Relaxed structures from a DFT study of the reaction Si-O + HF → Si-F + H-O of one molecule with one Si-O bond in amorphous Si2N2O

They can include metastable forms, forms that only their symmetry keeps from distorting, and reference structures, such as a clean host or a free molecule. Many lattices were held, and may come from another functional. Learned potentials proposed many of the starting structures, and made any amorphous part.

A cell of the film with the gas or its products, at a minimum along the reaction's path (1 F, 1 H, 44 N, 22 O and 44 Si atoms), relaxed in r2SCAN+rVV10:
112
Lattice="11.0211 -0.1372 0.0608 -0.1372 10.9211 0.0347 0.0607 0.0347 10.7902" pbc="T T T"
Si 4.607 6.267 0.054
Si 1.741 1.769 0.342
N 10.355 7.385 0.277
Si 2.31 8.052 0.448
N 6.585 2.124 0.468
Si 9.232 6.173 0.784
N 3.033 0.761 0.943
Si 5.625 3.536 0.943
O 5.825 7 0.873
N 9.76 4.462 0.971
N 3.078 6.569 0.986
Si 6.302 0.578 1.209
O 9.877 9.889 1.26
O 1.211 2.902 1.358
Si 10.669 8.503 1.509
N 1.375 8.808 1.617
Si 0.027 3.88 1.855
O 7.604 0.122 2.063
N 4.522 2.801 2.091
N 6.056 4.753 2.21
Si 6.57 6.421 2.21
N 8.276 6.775 2.168
O 5.15 0.203 2.286
O 0.933 5.178 2.267
Si 3.9 1.246 2.357
Si 2.4 5.873 2.453
O 0.746 0.72 2.874
N 10.544 7.9 3.076
N 10.237 2.843 3.175
Si 4.803 4.072 3.195
O 3.463 4.942 3.218
Si 1.217 8.405 3.289
O 6.031 7.188 3.573
Si 7.602 0.081 3.708
N 2.042 6.983 3.738
Si 9.258 7.014 3.697
Si 10.589 1.278 3.895
N 3.431 0.907 3.99
O 7.716 3.314 4.026
O 9.413 5.419 4.007
Si 9.229 3.821 4.139
Si 1.777 0.464 4.159
N 9.247 0.203 4.285
N 6.349 1.059 4.428
N 1.515 9.665 4.378
N 7.273 9.445 4.496
O 5.228 3.584 4.682
Si 6.006 8.319 4.762
Si 4.852 0.257 4.92
Si 6.572 2.684 4.971
N 4.643 9.412 4.971
N 0.731 1.45 5.156
N 9.17 7.882 5.305
Si 8.76 9.608 5.324
Si 1.847 6.451 5.385
O 9.712 3.531 5.644
O 2.627 5.085 5.783
N 0.196 6.292 5.959
Si 1.618 9.298 6.023
N 2.495 7.821 6.224
N 5.518 7.398 6.254
Si 4.123 8.376 6.278
N 4.909 0.689 6.615
N 6.936 2.765 6.641
Si 10.366 4.699 6.6
Si 10.348 7.55 6.564
O 2.342 10.627 6.608
Si 0.836 2.129 6.728
N 0.13 9.216 6.745
O 8.843 10.104 6.892
N 0.625 3.864 7.079
Si 2.323 4.131 7.091
N 2.514 2.388 7.197
N 8.824 5.126 7.375
Si 5.888 1.734 7.558
Si 3.651 10.731 7.588
Si 7.485 4.049 7.685
Si 10.257 10.262 7.744
N 10.831 1.055 7.816
N 4.078 9.134 7.815
N 6.093 5.071 7.92
Si 5.888 6.767 7.857
N 10.094 7.213 8.243
O 7.352 7.391 8.218
O 3.276 4.768 8.255
N 4.859 2.707 8.537
Si 8.635 6.442 8.534
O 6.817 0.929 8.624
Si 3.268 2.113 8.71
Si 4.797 4.374 8.812
N 3.479 0.453 9.066
Si 3.438 8.236 9.095
N 7.96 3.317 9.205
N 4.619 6.95 9.167
N 10.367 9.617 9.345
Si 10.519 1.756 9.379
Si -0.028 8.118 9.434
O 10.519 3.366 9.525
N 1.711 7.906 9.568
Si 7.582 1.776 9.792
O 2.463 2.744 9.955
N 9.081 1.007 10.091
N 8.568 5.748 10.079
Si 9.198 4.14 10.152
H 6.739 9.437 10.382
N 0.475 1.044 10.458
N 5.006 4.623 10.522
F 7.633 9.14 10.493
N 3.624 9.058 10.617
Si 3.86 10.72 10.624
Si 10.048 10.701 10.652
O 5.546 10.727 10.77

A cell of the film after the reaction (1 F, 1 H, 44 N, 22 O and 44 Si atoms), relaxed in r2SCAN+rVV10:
112
Lattice="11.0211 -0.1372 0.0608 -0.1372 10.9211 0.0347 0.0607 0.0347 10.7902" pbc="T T T"
Si 4.635 6.213 0.076
N 10.34 7.361 0.273
F 7.207 10.18 0.323
Si 1.742 1.794 0.4
N 6.72 2.059 0.422
Si 2.308 7.988 0.452
Si 9.235 6.134 0.784
Si 5.729 3.441 0.929
O 5.834 6.964 0.906
N 2.964 0.725 1.003
N 9.756 4.424 0.967
N 3.09 6.515 0.984
Si 6.547 0.413 1.121
O 9.884 9.873 1.245
O 1.215 2.921 1.406
Si 10.659 8.476 1.508
N 1.368 8.755 1.602
Si 0.005 3.87 1.884
O 5.271 0.024 2.095
N 4.647 2.674 2.069
N 6.075 4.703 2.218
Si 6.58 6.375 2.24
N 8.286 6.736 2.17
O 7.726 0.471 2.279
Si 4.048 1.103 2.302
O 0.889 5.191 2.273
Si 2.393 5.813 2.44
O 0.726 0.685 2.855
O 3.421 4.797 3.14
N 10.547 7.857 3.074
N 10.226 2.821 3.197
Si 4.804 3.986 3.152
Si 1.225 8.35 3.269
O 6.077 7.159 3.614
N 2.077 6.938 3.724
Si 9.259 6.981 3.706
Si 7.632 0.141 3.834
N 3.5 0.805 3.921
Si 10.609 1.256 3.916
O 9.387 5.386 4.036
Si 1.816 0.429 4.095
O 7.696 3.283 4.063
Si 9.209 3.783 4.163
N 1.52 9.628 4.333
N 9.287 0.206 4.416
N 6.308 1.038 4.505
N 7.294 9.456 4.541
O 5.188 3.56 4.673
Si 6.04 8.306 4.795
Si 4.846 0.213 4.965
Si 6.527 2.671 4.987
N 4.665 9.378 5.001
N 0.815 1.453 5.114
N 9.18 7.856 5.314
Si 1.871 6.429 5.374
Si 8.785 9.587 5.371
O 9.71 3.49 5.664
O 2.671 5.078 5.782
N 0.217 6.272 5.943
Si 1.625 9.268 5.973
N 2.51 7.801 6.206
N 5.539 7.387 6.3
Si 4.136 8.353 6.304
O 2.35 10.611 6.513
Si 10.38 4.681 6.584
Si 10.368 7.526 6.56
N 4.874 0.658 6.664
Si 0.883 2.117 6.689
N 6.906 2.75 6.654
N 0.151 9.195 6.729
O 8.858 10.046 6.958
N 0.651 3.853 7.051
Si 2.35 4.13 7.086
N 2.543 2.396 7.186
N 8.829 5.129 7.344
Si 5.868 1.718 7.563
Si 3.566 10.713 7.588
Si 7.5 4.04 7.668
N 10.908 1.027 7.79
N 4.04 9.127 7.836
Si 10.299 10.238 7.751
N 6.102 5.041 7.939
Si 5.901 6.743 7.897
N 10.114 7.194 8.24
O 3.305 4.739 8.267
O 7.362 7.373 8.275
Si 8.655 6.419 8.528
O 6.825 0.893 8.629
N 4.848 2.641 8.585
Si 3.224 2.104 8.723
Si 4.818 4.321 8.839
N 3.232 0.42 9.027
N 8.029 3.292 9.147
Si 3.448 8.204 9.118
N 4.635 6.929 9.2
Si 10.6 1.75 9.346
Si -0.009 8.083 9.44
N 10.416 9.595 9.356
O 10.582 3.362 9.511
H 5.824 0.193 9.635
N 1.722 7.841 9.573
Si 7.682 1.767 9.762
N 9.168 0.993 10.001
O 2.486 2.754 10.004
Si 9.243 4.111 10.132
N 8.593 5.71 10.065
O 5.359 0.15 10.512
N 0.517 1.05 10.468
N 5.059 4.57 10.54
N 3.601 9.045 10.639
Si 3.609 10.719 10.595
Si 10.102 10.703 10.647

A cell of the film after the reaction (1 F, 1 H, 44 N, 22 O and 44 Si atoms), relaxed in r2SCAN+rVV10:
112
Lattice="11.2643 -0.0167 0.0338 -0.0167 10.9049 0.0564 0.0338 0.0564 10.6655" pbc="T T T"
N 0.81 2.881 0.176
Si 6.024 7.473 0.184
N 2.344 8.016 0.3
Si 0.871 8.894 0.327
Si 8.744 5.955 0.437
O 1.692 5.394 0.515
Si 0.517 1.163 0.656
N 7.043 6.253 0.837
N 3.441 3.34 0.957
N 6.459 10.728 0.985
Si 1.795 3.881 1.101
Si 4.921 9.876 1.118
N 1.154 10.405 1.085
Si 6.49 4.697 1.195
Si 1.846 6.781 1.344
O 5.288 8.294 1.413
N 0.311 7.649 1.595
O 5.671 2.276 1.678
O 10.553 1.062 1.759
F 1.753 1.52 1.929
N 9.595 5.675 1.896
O 7.641 3.94 1.992
Si 6.7 1.058 2.089
O 5.105 4.835 2.14
O 8.207 1.571 2.23
N 3.919 10.71 2.24
Si 4.425 3.083 2.275
Si 2.219 10.471 2.461
O 1.381 4.043 2.705
N 2.865 6.462 2.722
Si 10.454 6.929 2.736
Si 9.442 0.701 2.831
Si 8.779 4.565 2.938
O 8.762 10.116 2.898
Si 4.405 5.957 3.292
O 2.187 9.006 3.259
O 9.143 7.682 3.374
N 10.041 3.629 3.496
N 6.078 0.678 3.567
Si 4.309 0.639 3.711
N 4.059 2.442 3.779
O 2.324 0.414 3.922
Si 0.283 4.428 3.851
Si 2.971 7.763 3.901
H 1.893 1.278 4.02
N 4.707 7.484 4.006
Si 8.452 8.98 4.027
N 0.045 6.18 4.12
O 7.839 5.096 4.164
N 9.921 1.001 4.481
N 4.905 4.94 4.545
N 6.831 9.114 4.686
Si 10.144 2.638 4.878
Si 6.325 10.747 5.047
Si 4.666 3.353 5.112
Si 6.544 5.027 5.14
N 0.391 3.417 5.309
Si 5.753 7.93 5.312
N 4.567 10.806 5.294
N 2.352 7.309 5.435
N 9.33 9.402 5.371
N 6.298 3.356 5.733
Si 0.72 6.826 5.663
Si 9.224 0.123 5.864
N 6.707 6.587 5.926
N 7.496 0.646 6.058
N 9.027 2.849 6.099
O 3.605 3.202 6.304
Si 7.44 2.338 6.52
N 4.611 8.481 6.54
Si 3.779 10.063 6.601
O 0.867 5.561 6.683
N 0.116 8.083 6.722
Si 9.848 8.82 6.85
O 2.129 9.974 6.798
Si 0.621 3.981 6.928
Si 3.375 7.292 6.851
O 8.893 5.361 7.091
N 3.873 5.751 7.307
Si 7.721 6.493 7.332
N 10.072 10.53 7.378
Si 9.158 3.79 7.509
Si 3.279 4.087 7.636
O 4.229 0.156 7.734
N 8.62 7.953 7.772
Si 1.273 8.905 7.799
N 1.781 3.383 8.047
N 10.673 3.583 8.144
N 7.73 3.047 8.159
N 2.631 7.974 8.275
N 6.678 5.686 8.478
Si 4.945 5.717 8.684
O 6.519 0.204 8.994
N 4.296 4.119 8.955
Si 10.468 10.645 9.058
Si 4.883 0.204 9.174
Si 0.507 2.769 9.171
Si 7.255 4.24 9.276
N 0.378 9.331 9.283
Si 8.627 8.393 9.45
N 11.251 1.121 9.61
Si 3.524 8.223 9.744
O 4.466 1.589 9.888
N 4.731 6.973 9.854
N 9.029 10.062 9.866
N 7.056 8.604 10.035
O 8.646 4.721 10.074
N 4.293 9.785 10.156
Si 7.328 10.302 10.213
Si 4.574 3.143 10.27
O 9.421 7.26 10.31
N 6.149 3.85 10.504

A cell of the film after the reaction (1 F, 1 H, 44 N, 22 O and 44 Si atoms), relaxed in r2SCAN+rVV10:
112
Lattice="11.0211 -0.1372 0.0608 -0.1372 10.9211 0.0347 0.0607 0.0347 10.7902" pbc="T T T"
Si 4.609 6.213 0.055
N 10.299 7.382 0.251
F 7.143 10.136 0.296
Si 1.733 1.797 0.384
N 6.732 2.052 0.424
Si 2.287 8.01 0.43
Si 9.204 6.142 0.762
Si 6.32 0.368 0.893
Si 5.711 3.43 0.904
O 5.803 6.964 0.894
N 2.914 0.707 1.002
N 9.723 4.435 0.952
N 3.06 6.529 0.963
O 9.814 9.9 1.22
O 1.179 2.923 1.382
Si 10.621 8.487 1.486
N 1.324 8.771 1.574
Si -0.024 3.876 1.858
H 8.38 10.771 1.917
N 4.61 2.676 2.035
O 5.28 0.05 2.13
O 7.716 0.308 2.233
N 6.054 4.697 2.197
O 0.859 5.196 2.25
Si 6.552 6.371 2.222
N 8.256 6.747 2.151
Si 4.012 1.102 2.278
Si 2.364 5.821 2.411
O 0.684 0.689 2.847
Si 4.771 3.986 3.117
O 3.394 4.809 3.111
N 10.504 7.886 3.054
N 10.193 2.824 3.173
Si 1.192 8.362 3.244
O 6.061 7.158 3.601
N 2.037 6.946 3.694
Si 9.231 6.986 3.685
Si 7.579 0.127 3.883
N 3.47 0.814 3.904
Si 10.588 1.277 3.913
O 7.67 3.286 4.039
O 9.364 5.393 4.012
Si 1.788 0.434 4.079
Si 9.182 3.792 4.144
N 1.49 9.634 4.309
N 9.252 0.205 4.38
N 6.277 1.058 4.457
O 5.151 3.565 4.64
N 7.264 9.451 4.557
Si 6.003 8.294 4.789
Si 4.807 0.217 4.949
Si 6.494 2.696 4.972
N 4.638 9.377 4.979
N 0.787 1.458 5.105
Si 1.846 6.431 5.347
N 9.162 7.854 5.299
Si 8.77 9.574 5.366
O 9.694 3.496 5.639
O 2.645 5.081 5.756
N 0.194 6.273 5.921
Si 1.611 9.273 5.949
N 2.484 7.802 6.175
N 5.507 7.383 6.284
Si 4.107 8.355 6.289
Si 10.356 7.528 6.544
O 2.35 10.615 6.471
N 4.865 0.657 6.641
N 6.873 2.766 6.627
Si 10.359 4.683 6.568
Si 0.868 2.127 6.681
N 0.137 9.201 6.707
O 8.851 10.056 6.938
N 0.632 3.861 7.037
Si 2.335 4.136 7.067
N 2.527 2.405 7.166
N 8.81 5.128 7.327
Si 5.873 1.694 7.565
Si 3.553 10.719 7.575
Si 7.478 4.037 7.654
Si 10.292 10.248 7.73
N 10.884 1.039 7.777
N 4.009 9.127 7.813
N 6.084 5.044 7.928
Si 5.876 6.744 7.884
O 3.295 4.743 8.243
N 10.093 7.198 8.22
O 7.341 7.378 8.242
O 6.9 0.911 8.546
Si 8.632 6.423 8.505
N 4.835 2.63 8.567
Si 3.209 2.097 8.706
Si 4.803 4.307 8.819
N 3.154 0.417 8.994
N 8.007 3.297 9.14
Si 3.437 8.217 9.108
N 4.616 6.936 9.185
Si 10.577 1.767 9.334
N 10.411 9.595 9.332
Si -0.022 8.08 9.418
O 10.56 3.377 9.502
N 1.702 7.842 9.555
Si 7.651 1.751 9.724
N 9.155 1 10.006
O 2.482 2.759 9.992
N 8.568 5.721 10.044
Si 9.209 4.118 10.116
N 0.507 1.059 10.443
O 5.28 0.244 10.471
N 5.039 4.57 10.521
N 3.577 9.061 10.621
Si 3.612 10.747 10.556
Si 10.106 10.714 10.598

A cell of the film after the reaction (1 F, 1 H, 44 N, 22 O and 44 Si atoms), relaxed in r2SCAN+rVV10:
112
Lattice="10.8818 0.0427 0.0285 0.0427 10.5321 -0.1121 0.0285 -0.1121 10.9284" pbc="T T T"
Si 1.616 7.891 -0.063
Si 9.486 8.667 -0.003
Si 2.779 0.161 0.133
Si 0.665 2.409 0.323
N 9.192 5.294 0.327
Si 8.841 3.569 0.62
Si 7.167 0.128 0.689
Si 2.221 5.042 0.695
Si 5.12 6.105 0.802
N 6.795 6.474 1.335
N 4.662 7.713 1.301
N 3.823 5.104 1.432
O 6.702 9.39 1.377
O 7.164 1.401 1.647
Si 8.496 6.309 1.583
N 9.29 7.923 1.575
N 1.832 7.977 1.639
N 3.407 -0.002 1.681
Si 3.387 8.75 1.805
N 0.852 2.438 1.94
O 1.215 5.424 1.919
Si 6.214 7.971 1.965
N 8.945 3.031 2.318
Si 1.398 6.792 2.779
Si 7.724 2.016 3.031
Si 10.562 2.868 3.023
O 8.746 5.746 3.125
Si 9.968 8.406 3.136
O 10.877 9.742 3.067
Si 3.729 5.248 3.171
Si 3.358 0.237 3.405
N 3.683 9.103 3.488
N 6.517 8.03 3.632
N 2.789 6.586 3.734
N 5.292 5.423 3.793
N 10.877 7.088 3.757
N 2.908 3.968 3.881
N 7.232 0.505 4.027
O 1.911 0.66 3.953
O 10.303 1.618 4.118
N 6.723 2.893 4.123
N 10.89 4.235 4.077
Si 0.383 0.283 4.27
N 4.343 1.326 4.347
Si 9.957 5.659 4.253
O 8.884 8.797 4.294
Si 7.367 9.376 4.311
Si 3.39 7.899 4.62
Si 5.975 6.751 4.706
Si 6.021 1.463 4.806
Si 3.524 2.772 4.926
Si 1.486 4.215 4.907
Si 6.042 4.284 4.855
N 6.907 5.586 5.583
N 4.744 7.463 5.623
N 2.019 2.824 5.756
O 6.785 9.321 5.819
N 0.373 10.294 5.826
N 4.861 3.431 5.886
O 1.306 5.457 6.017
N 9.592 5.706 5.986
N 2.586 8.504 5.976
O 9.153 1.34 6.507
H 8.665 7.793 6.513
N 6.304 1.324 6.685
O 7.9 3.596 6.663
Si 1.21 9.058 6.712
Si 8.084 5.287 6.783
Si 0.077 6.098 6.916
Si 3.981 8.234 6.933
O 8.118 7.295 7.143
O 0.277 7.735 7.06
Si 6.307 10.114 7.127
Si 10.561 0.856 7.154
Si 7.923 2.103 7.197
Si 5.021 2.548 7.353
Si 2.046 2.708 7.416
N 4.666 9.743 7.455
N 3.499 1.768 7.637
F 5.182 5.403 7.595
O 0.608 2.016 7.76
N 1.899 9.872 8.136
O 2.165 4.162 8.15
O 3.65 7.281 8.243
Si 3.405 0.182 8.33
N 7.525 9.666 8.263
N 10.195 -0.042 8.576
N 7.892 5.21 8.613
N 10.716 5.53 8.628
Si 7.649 7.997 8.572
O 6.101 7.592 8.685
N 8.048 1.679 8.831
N 5.786 3.09 8.78
Si 4.948 6.478 8.754
Si 8.634 0.117 9.182
Si 1.301 4.883 9.352
Si 0.703 10.089 9.417
Si 6.599 4.465 9.541
Si 9.227 5.805 9.588
Si 6.736 2.101 9.835
N 8.745 7.494 9.779
O 3.803 0.512 9.874
N 5.31 5.525 10.087
N 1.995 6.162 10.35
N 0.261 8.648 10.331
O 6.251 0.683 10.454
N 1.277 0.741 10.622
N 1.512 3.73 10.629
O 2.822 8.919 10.572
O 9.992 2.576 10.738
N 8.709 10.103 10.727
N 7.264 3.421 10.803

A cell of the film with the gas or its products, at a minimum along the reaction's path (1 F, 1 H, 44 N, 22 O and 44 Si atoms), relaxed in r2SCAN+rVV10:
112
Lattice="11.0211 -0.1372 0.0608 -0.1372 10.9211 0.0347 0.0607 0.0347 10.7902" pbc="T T T"
N 10.326 7.405 0.248
Si 1.719 1.786 0.303
Si 2.28 8.095 0.42
N 6.575 2.155 0.457
Si 9.217 6.182 0.761
N 3.006 0.795 0.921
Si 5.614 3.564 0.929
N 3.057 6.622 0.946
O 5.811 7.021 0.862
N 9.744 4.482 0.952
Si 6.267 0.598 1.175
O 9.821 9.897 1.222
O 1.15 2.901 1.302
Si 10.636 8.52 1.482
N 1.337 8.836 1.596
Si 0.024 3.91 1.832
O 7.569 0.117 2.029
N 4.475 2.859 2.073
N 8.26 6.8 2.136
N 6.09 4.753 2.188
O 0.951 5.213 2.174
Si 6.559 6.428 2.19
O 5.125 0.26 2.27
Si 3.867 1.295 2.335
Si 2.405 5.921 2.421
O 0.711 0.724 2.852
N 10.503 7.928 3.05
N 10.205 2.856 3.136
Si 4.803 4.121 3.174
O 3.592 5.152 3.176
Si 1.172 8.418 3.265
O 6.034 7.189 3.563
Si 7.567 0.093 3.675
N 1.993 7.004 3.718
Si 9.227 7.03 3.669
Si 10.54 1.287 3.845
N 3.401 0.898 3.962
O 7.7 3.32 4.011
F 1.947 3.433 3.958
O 9.39 5.435 3.974
Si 1.756 0.446 4.119
Si 9.208 3.836 4.11
N 9.218 0.215 4.254
N 6.326 1.074 4.409
N 1.462 9.673 4.366
H 1.462 2.745 4.459
N 7.246 9.459 4.466
O 5.21 3.608 4.658
Si 5.984 8.327 4.742
Si 4.827 0.269 4.891
N 4.622 9.423 4.945
Si 6.546 2.701 4.95
N 0.722 1.51 5.113
N 9.143 7.896 5.282
Si 8.728 9.618 5.294
Si 1.83 6.479 5.367
O 9.709 3.551 5.611
O 2.651 5.165 5.826
N 0.175 6.312 5.932
Si 1.59 9.318 6.014
N 5.503 7.426 6.246
N 2.471 7.853 6.204
Si 4.101 8.399 6.26
Si 10.323 7.565 6.539
N 4.88 0.714 6.586
N 6.91 2.787 6.618
Si 10.347 4.722 6.572
O 2.304 10.66 6.581
Si 0.815 2.154 6.73
N 0.097 9.236 6.728
O 8.806 10.124 6.86
N 0.61 3.89 7.056
Si 2.311 4.169 7.083
N 2.495 2.418 7.172
N 8.799 5.143 7.344
Si 5.865 1.753 7.534
Si 3.619 10.762 7.562
Si 7.46 4.068 7.664
Si 10.213 10.274 7.718
N 10.798 1.067 7.783
N 4.047 9.167 7.788
N 6.075 5.099 7.909
Si 5.869 6.798 7.852
N 10.073 7.223 8.217
O 7.336 7.419 8.23
O 3.252 4.778 8.272
N 4.844 2.731 8.52
Si 8.616 6.45 8.51
O 6.801 0.953 8.595
Si 3.251 2.143 8.686
Si 4.782 4.397 8.807
N 3.445 0.484 9.038
N 4.597 6.985 9.148
Si 3.42 8.274 9.076
N 7.944 3.333 9.181
N 10.294 9.624 9.321
Si 10.488 1.768 9.352
O 10.498 3.376 9.504
N 1.682 7.946 9.538
Si 10.967 7.996 9.467
Si 7.551 1.797 9.773
O 2.434 2.77 9.924
N 9.054 1.018 10.072
Si 9.178 4.152 10.136
N 8.552 5.76 10.055
N 0.463 1.043 10.409
N 4.992 4.658 10.511
N 3.589 9.101 10.592
Si 10.034 10.724 10.626
Si 3.845 10.759 10.598
O 5.505 10.793 10.737
Si 4.648 6.341 10.825

A cell of the film after the reaction (1 F, 1 H, 44 N, 22 O and 44 Si atoms), relaxed in r2SCAN+rVV10:
112
Lattice="11.0211 -0.1372 0.0608 -0.1372 10.9211 0.0347 0.0607 0.0347 10.7902" pbc="T T T"
N 10.367 7.393 0.235
Si 1.792 1.785 0.302
N 6.638 2.149 0.421
Si 2.338 8.071 0.415
Si 9.26 6.168 0.727
O 5.88 7.007 0.823
N 3.063 0.765 0.898
Si 5.66 3.545 0.897
N 9.773 4.461 0.922
N 3.118 6.589 0.949
Si 6.326 0.584 1.139
O 9.887 9.88 1.225
O 1.257 2.91 1.324
Si 10.68 8.486 1.485
N 1.383 8.803 1.587
Si 0.052 3.878 1.79
O 7.63 0.112 1.993
N 4.558 2.798 2.039
N 8.312 6.758 2.126
O 5.188 0.204 2.234
N 6.064 4.765 2.173
O 0.94 5.206 2.152
Si 6.601 6.421 2.173
Si 3.935 1.242 2.306
Si 2.41 5.876 2.401
O 0.775 0.711 2.816
N 10.561 7.849 3.046
N 10.204 2.795 3.054
Si 4.805 4.076 3.14
O 3.447 4.912 3.165
Si 1.232 8.394 3.259
O 6.064 7.198 3.531
Si 7.626 0.082 3.638
N 2.075 6.981 3.695
Si 9.25 7.007 3.699
Si 10.612 1.27 3.822
N 3.457 0.906 3.937
O 7.749 3.27 3.946
Si 1.801 0.464 4.108
Si 9.275 3.792 4.083
N 9.267 0.213 4.231
O 9.153 5.426 4.155
N 1.521 9.667 4.338
N 6.371 1.06 4.37
N 7.306 9.454 4.443
O 5.238 3.593 4.633
F 0.122 4.493 4.664
Si 6.04 8.331 4.718
Si 4.877 0.263 4.869
Si 6.577 2.69 4.88
N 4.682 9.426 4.926
N 0.751 1.454 5.098
N 9.213 7.927 5.288
Si 8.786 9.635 5.284
Si 1.895 6.49 5.356
O 9.531 3.234 5.686
O 2.671 5.126 5.773
N 0.284 6.422 6
Si 1.66 9.324 5.988
H 8.744 2.814 6.132
N 5.564 7.426 6.22
N 2.554 7.861 6.178
Si 4.17 8.406 6.245
Si 10.492 4.724 6.359
O 2.404 10.658 6.537
N 4.957 0.711 6.563
N 7.01 2.785 6.564
Si 10.395 7.622 6.556
Si 0.876 2.137 6.674
N 0.183 9.276 6.738
O 8.877 10.146 6.85
N 0.636 3.859 7.029
Si 2.337 4.15 7.052
N 2.547 2.407 7.152
N 8.889 5.127 7.239
Si 5.94 1.75 7.503
Si 3.696 10.756 7.542
Si 7.519 4.103 7.636
Si 10.284 10.294 7.718
N 10.865 1.077 7.777
Si 5.926 6.798 7.824
N 4.12 9.161 7.782
N 6.121 5.095 7.868
O 3.296 4.768 8.229
N 10.11 7.267 8.213
O 7.398 7.395 8.193
Si 8.694 6.429 8.442
N 4.908 2.729 8.47
O 6.883 0.956 8.556
Si 3.31 2.135 8.659
Si 4.827 4.395 8.768
N 3.507 0.475 9.015
N 8.016 3.327 9.127
N 4.649 6.966 9.124
Si 3.471 8.26 9.06
Si 10.565 1.77 9.342
N 10.368 9.641 9.325
Si -0.005 8.141 9.404
O 10.576 3.375 9.495
N 1.736 7.93 9.535
Si 7.625 1.797 9.744
O 2.515 2.76 9.915
N 8.622 5.745 9.998
N 9.122 1.024 10.063
Si 9.245 4.144 10.092
N 0.522 1.059 10.423
N 5.046 4.639 10.476
N 3.649 9.079 10.583
Si 3.902 10.739 10.572
Si 10.101 10.728 10.636
O 5.563 10.791 10.693
Si 4.706 6.322 10.804

A cell of the film with the gas or its products, at a minimum along the reaction's path (1 F, 1 H, 44 N, 22 O and 44 Si atoms), relaxed in r2SCAN+rVV10:
112
Lattice="10.8818 0.0427 0.0285 0.0427 10.5321 -0.1121 0.0285 -0.1121 10.9284" pbc="T T T"
Si 2.829 0.162 0.095
Si 0.691 2.428 0.303
N 9.222 5.318 0.268
Si 7.174 0.12 0.628
Si 8.867 3.595 0.57
Si 2.264 5.054 0.653
Si 5.19 6.114 0.764
N 6.846 6.497 1.314
N 4.688 7.691 1.34
N 3.878 5.103 1.369
O 6.745 9.446 1.439
Si 8.543 6.334 1.537
N 9.357 7.935 1.499
N 3.498 10.519 1.53
O 7.265 1.419 1.553
N 1.864 7.986 1.596
Si 3.421 8.745 1.801
N 0.871 2.511 1.919
O 1.26 5.437 1.882
Si 6.256 7.99 1.947
N 8.971 3.08 2.277
Si 1.427 6.808 2.74
Si 7.754 2.031 2.962
Si 10.572 2.928 3.002
Si 10.03 8.466 3.049
O 0.088 9.743 2.961
Si 3.769 5.276 3.119
O 8.775 5.798 3.096
Si 3.384 0.254 3.358
N 3.668 9.121 3.483
N 6.575 8.03 3.609
N 5.33 5.453 3.75
N 2.813 6.599 3.7
N 10.911 7.142 3.716
N 2.924 4.01 3.837
O 1.95 0.743 3.888
N 7.239 0.548 3.967
N 6.749 2.931 4.021
O 10.339 1.657 4.087
N 10.878 4.298 4.091
Si 0.433 0.324 4.214
Si 9.962 5.751 4.244
O 8.94 8.909 4.155
Si 7.412 9.411 4.238
N 4.366 1.346 4.275
Si 3.417 7.899 4.607
Si 6.037 1.523 4.743
Si 6.027 6.766 4.689
Si 3.541 2.784 4.848
Si 6.068 4.295 4.78
Si 1.503 4.273 4.881
N 6.904 5.565 5.604
N 4.783 7.467 5.575
N 2.06 2.881 5.722
O 6.856 9.321 5.747
N 4.93 3.371 5.776
N 0.469 10.32 5.772
O 1.278 5.498 6.009
N 9.53 5.883 6.008
N 2.643 8.459 6.001
O 9.188 1.253 6.452
O 8.03 3.517 6.523
N 6.353 1.333 6.622
Si 8.119 5.153 6.725
Si 1.277 9.085 6.69
Si 0.07 6.185 6.912
Si 4.086 8.238 6.907
Si 6.371 10.121 7.035
Si 10.616 0.848 7.106
Si 7.973 2.048 7.124
O 0.327 7.794 7.077
Si 5.072 2.564 7.285
Si 2.075 2.706 7.369
N 4.734 9.787 7.377
F 4.374 5.145 7.514
N 3.541 1.799 7.599
O 0.628 2.048 7.706
H 3.466 4.896 7.777
O 6.501 7.199 7.896
O 2.187 4.19 8.115
N 1.953 9.922 8.101
N 7.581 9.67 8.164
Si 3.471 0.202 8.288
O 3.904 7.451 8.334
N 10.254 -0.018 8.542
N 7.989 5.138 8.511
N 10.746 5.562 8.594
N 5.844 3.132 8.695
N 8.097 1.688 8.77
Si 7.373 8.176 8.927
Si 8.677 0.116 9.105
Si 5.294 7.072 9.054
Si 1.3 4.913 9.338
Si 0.756 10.114 9.384
Si 6.634 4.515 9.456
Si 9.242 5.82 9.516
N 8.76 7.496 9.682
O 3.846 0.53 9.836
Si 6.787 2.133 9.769
O 6.036 8.285 9.922
N 5.446 5.661 9.995
N 2.025 6.178 10.309
N 0.301 8.658 10.271
O 6.287 0.72 10.392
O 2.855 8.931 10.519
N 1.319 0.755 10.613
N 1.54 3.743 10.586
N 8.696 10.06 10.637
O 10.021 2.584 10.704
N 7.293 3.461 10.732
Si 1.683 7.796 10.823
Si 9.556 8.542 10.842
